Relaxed surfaces of SiAl3Be4Y4 (P-6m2)

Miller indices refer to the conventional cell with roughly a = 8.3 Å, c = 3.8 Å. A slab's termination, or an adsorbate's site, needn't be the most stable one. Unless it was free, the lattice is the bulk crystal's, which may come from another functional.

A (0001) slab (9 Al, 12 Be, 3 Si and 12 Y atoms), relaxed in r2SCAN with the first 12 atoms held:
36
Lattice="8.2532 0 0 -4.1266 7.1475 0 0 0 24.8864" pbc="T T F"
Y 1.987 1.147 11.485
Y 6.266 1.147 11.485
Y 0 4.765 11.485
Y 4.127 4.853 11.485
Si 0 0 13.402
Al 4.127 0.019 13.402
Be 0 2.325 13.402
Be 4.127 2.383 13.402
Al 2.079 3.564 13.402
Al 6.174 3.564 13.402
Be -2.113 5.985 13.402
Be 2.113 5.985 13.402
Y 2.04 1.178 7.718
Y 6.214 1.178 7.718
Y 0 4.765 7.737
Y 4.127 4.792 7.718
Si 0 0 9.436
Be 0 2.334 9.392
Be 4.127 2.383 9.359
Be -2.105 5.98 9.392
Be 2.105 5.98 9.392
Al 4.127 0.018 9.56
Al 2.079 3.565 9.56
Al 6.175 3.565 9.56
Y 1.976 1.141 15.287
Y 6.278 1.141 15.287
Y 4.127 4.866 15.287
Y 0 4.765 15.366
Be 4.127 2.383 16.49
Be 0 2.3 16.932
Be -2.135 5.998 16.932
Be 2.135 5.998 16.932
Si 0 0 16.987
Al 4.127 0.051 16.989
Al 2.108 3.548 16.989
Al 6.146 3.548 16.989

A (20-21) slab (12 Al, 16 Be, 4 Si and 16 Y atoms), relaxed in r2SCAN with the first 24 atoms held:
48
Lattice="8.2532 0 0 4.1266 10.4834 0 0 0 24.0702" pbc="T T F"
Al 4.127 2.818 10.264
Si 8.253 2.805 10.278
Al 6.174 8.041 10.285
Al 10.333 8.041 10.285
Y 4.127 10.322 10.649
Y 1.987 4.99 10.746
Y 6.266 4.99 10.746
Y 8.253 10.262 10.714
Be 2.014 2.013 11.128
Be 6.24 2.013 11.128
Be 4.127 7.235 11.149
Be 8.253 7.196 11.191
Al 2.047 0.362 12.899
Al 6.206 0.362 12.899
Al 4.127 5.623 12.879
Si 8.253 5.61 12.892
Y 4.127 2.583 13.328
Y 8.253 2.643 13.264
Y 6.266 7.795 13.36
Y 10.241 7.795 13.36
Be 2.014 4.818 13.743
Be 6.24 4.818 13.743
Be 4.127 10.04 13.764
Be 8.253 10.001 13.806
Si 8.253 0.107 7.752
Al 4.127 0.338 7.816
Al 6.203 5.498 7.831
Al 10.304 5.498 7.831
Y 4.127 7.646 8.043
Y 1.908 2.302 8.123
Y 6.345 2.302 8.123
Y 8.253 7.649 8.115
Be 4.127 4.628 8.643
Be 6.136 9.865 8.556
Be 10.37 9.865 8.556
Be 8.253 4.57 8.7
Al 2.038 3.09 15.527
Al 6.215 3.09 15.527
Al 4.127 8.405 15.616
Si 8.253 8.412 15.605
Y 8.253 5.4 15.831
Y 2.137 0.069 15.949
Y 6.116 0.069 15.949
Y 4.127 5.347 15.88
Be 8.253 2.047 15.967
Be 4.127 2.24 16.052
Be 6.259 7.494 16.09
Be 10.248 7.494 16.09

A (10-11) slab (12 Al, 16 Be, 4 Si and 16 Y atoms), relaxed in r2SCAN with the first 16 atoms held:
48
Lattice="8.2532 0 0 4.1266 8.1112 0 0 0 28.3215" pbc="T T F"
Be 2.014 2.601 12.183
Be 6.24 2.601 12.183
Y 6.266 5.543 12.781
Y 10.241 5.543 12.781
Al 2.047 0.468 13.328
Al 6.206 0.468 13.328
Be 4.127 7.538 13.886
Be 8.253 7.487 13.914
Y 4.127 2.433 14.45
Y 8.253 2.51 14.408
Si 8.253 5.438 15.013
Al 4.127 5.455 15.004
Be 6.24 4.414 15.562
Be 10.267 4.414 15.562
Y 6.266 7.356 16.16
Y 10.241 7.356 16.16
Y 4.127 6.898 7.839
Y 8.253 6.973 7.898
Si 8.253 1.633 8.291
Al 4.127 1.916 8.392
Be 2.02 0.741 8.765
Be 6.234 0.741 8.765
Y 1.88 3.662 9.315
Y 6.374 3.662 9.315
Al 6.183 6.679 9.902
Al 10.323 6.679 9.902
Be 8.253 5.621 10.48
Be 4.127 5.716 10.491
Y 4.127 0.564 11.092
Y 8.253 0.644 11.066
Al 4.127 3.612 11.539
Si 8.253 3.611 11.615
Al 2.047 2.268 16.86
Al 6.206 2.268 16.86
Be 4.127 1.242 17.604
Be 8.253 1.3 17.645
Y 4.127 4.341 17.71
Y 8.253 4.36 17.659
Al 4.127 7.178 18.388
Si 8.253 7.158 18.415
Be 6.262 6.002 18.7
Be 10.244 6.002 18.7
Y 2.141 0.729 19.627
Y 6.112 0.729 19.627
Be 8.253 2.476 19.664
Al 2.037 3.72 19.73
Al 6.216 3.72 19.73
Be 4.127 2.612 19.79

A (11-21) slab (12 Al, 16 Be, 4 Si and 16 Y atoms), relaxed in r2SCAN with the first 24 atoms held:
48
Lattice="9.1005 0 0 -2.1267 8.8486 0 0 0 25.2172" pbc="T T F"
Y 2.424 1.222 10.459
Be 5.058 2.661 10.511
Si 3.231 4.1 10.511
Be -0.511 7.05 10.511
Al 6.733 8.513 10.511
Y 5.842 5.558 10.563
Al 5.088 0.697 11.926
Y 7.782 2.176 11.915
Be 1.405 3.661 11.881
Al -0.511 5.14 11.904
Y 2.237 6.546 11.915
Be 4.847 8.028 11.949
Be 3.231 0.251 13.32
Al 1.375 1.714 13.32
Y 4.039 3.272 13.268
Be 6.673 4.711 13.32
Si 4.847 6.15 13.32
Y -1.643 7.608 13.372
Al 6.704 2.747 14.735
Y 0.297 4.226 14.724
Be 3.021 5.711 14.69
Al 1.105 7.19 14.713
Y 3.853 8.596 14.724
Be 8.59 1.23 14.758
Si 1.642 2.014 7.705
Y -1.285 8.073 7.709
Al 5.209 6.628 7.817
Y 4.155 3.543 7.858
Be 3.393 0.727 7.957
Be 7.083 5.279 8.101
Y 0.66 4.452 9.05
Al 1.401 7.449 9.045
Y 6.12 0.183 9.097
Be -0.198 1.64 9.075
Al 7.029 3.132 9.083
Be 3.312 6.035 9.248
Be 4.76 2.115 16.003
Al 2.949 3.61 16.079
Y 5.59 5.279 16.056
Be -0.902 6.636 16.075
Y 2.058 0.74 16.204
Si 6.473 8.151 16.213
Be 0.865 3.198 17.182
Be 4.488 7.663 17.218
Al 4.692 0.131 17.438
Y 7.441 1.665 17.448
Al -0.984 4.574 17.43
Y 1.833 6.081 17.406

A (0001) slab (18 Al, 24 Be, 6 Si and 24 Y atoms), relaxed in r2SCAN with the first 32 atoms held:
72
Lattice="8.2532 0 0 0 14.295 0 0 0 26.8037" pbc="T T F"
Y 1.987 1.147 11.485
Y 6.266 1.147 11.485
Y 0 4.765 11.485
Y 4.127 4.853 11.485
Y 2.139 8.295 11.485
Y 6.114 8.295 11.485
Y 4.127 11.913 11.485
Y 0 12 11.485
Si 0 0 13.402
Al 4.127 0.019 13.402
Be 0 2.325 13.402
Be 4.127 2.383 13.402
Al 2.079 3.564 13.402
Al 6.174 3.564 13.402
Be 2.113 5.985 13.402
Be 6.14 5.985 13.402
Si 4.127 7.148 13.402
Al 0 7.166 13.402
Be 0 9.53 13.402
Be 4.127 9.473 13.402
Al 2.047 10.712 13.402
Al 6.206 10.712 13.402
Be 2.014 13.132 13.402
Be 6.24 13.132 13.402
Y 1.987 1.147 15.319
Y 6.266 1.147 15.319
Y 0 4.765 15.319
Y 4.127 4.853 15.319
Y 2.139 8.295 15.319
Y 6.114 8.295 15.319
Y 4.127 11.913 15.319
Y 0 12 15.319
Y 2.12 8.417 7.813
Y 6.133 8.417 7.813
Y 4.127 11.823 7.827
Y 0 11.922 7.812
Si 4.127 7.131 9.445
Be 0 9.523 9.429
Al 0 7.116 9.487
Be 4.127 9.505 9.514
Si 0 14.267 9.517
Al 2.036 10.725 9.616
Al 6.217 10.725 9.616
Be 2.01 13.147 9.566
Be 6.243 13.147 9.566
Al 4.127 0.061 9.667
Be 2.137 6.012 9.714
Be 6.116 6.012 9.714
Be 0 2.314 9.807
Al 2.101 3.559 9.781
Al 6.153 3.559 9.781
Be 4.127 2.393 10.164
Be 0 9.541 16.64
Be 4.127 9.462 16.997
Al 2.026 10.706 17.023
Al 6.227 10.706 17.023
Al 0 7.209 17.137
Be 1.989 13.16 17.089
Be 6.264 13.16 17.089
Al 2.091 3.578 17.187
Al 6.163 3.578 17.187
Be 2.116 6 17.237
Be 6.137 6 17.237
Be 0 2.358 17.289
Si 4.127 7.119 17.287
Al 4.127 14.263 17.317
Be 4.127 2.375 17.375
Si 0 14.279 17.359
Y 2.006 1.27 18.991
Y 6.247 1.27 18.991
Y 0 4.675 18.976
Y 4.127 4.774 18.992
